Relaxed surfaces of Ba2O (Ibam)

Miller indices refer to the conventional cell with roughly a = 7.0 Å, b = 13.1 Å, c = 6.6 Å. A slab's termination, or an adsorbate's site, needn't be the most stable one. Unless it was free, the lattice is the bulk crystal's, which may come from another functional.

A (010) slab (8 Ba and 4 O atoms), relaxed in RPBE:
12
Lattice="6.5477 0 0 0 6.8914 0 0 0 25.088" pbc="T T F"
Ba 0 1.355 7.797
Ba 3.274 5.537 7.797
O 1.637 0 9.103
O 4.911 0 9.103
Ba 3.274 1.378 10.494
Ba 0 5.514 10.494
Ba 0 2.068 14.594
Ba 3.274 4.823 14.594
O 1.637 3.446 15.985
O 4.911 3.446 15.985
Ba 3.274 2.091 17.291
Ba 0 4.8 17.291
